Relaxed crystal structures

V3Se4 (C2/m), relaxed in r2SCAN:
{"group": "C2/m", "cell": {"a": 13.309, "b": 3.603, "c": 6.352, "beta": 116.9}, "sites": [["V", "2a", 0, 0, 0], ["V", "4i", 0.257, 0, 0.2914], ["Se", "4i", 0.1147, 0, 0.4479], ["Se", "4i", 0.3648, 0, 0.0259]]}

V3Se4 (C2/m), no spin, relaxed in r2SCAN:
{"group": "C2/m", "cell": {"a": 13.295, "b": 3.329, "c": 6.132, "beta": 115.54}, "sites": [["V", "2a", 0, 0, 0], ["V", "4i", 0.2564, 0, 0.3259], ["Se", "4i", 0.1055, 0, 0.4458], ["Se", "4i", 0.3612, 0, 0.023]]}

TiCo7 (P-6m2), relaxed in r2SCAN:
{"group": "P-6m2", "cell": {"a": 5.014, "c": 4.088}, "sites": [["Ti", "1a", 0, 0, 0], ["Co", "3j", 0.5003, 0.4997, 0], ["Co", "1f", "2/3", "1/3", 0.5], ["Co", "3k", 0.1729, 0.8271, 0.5]]}
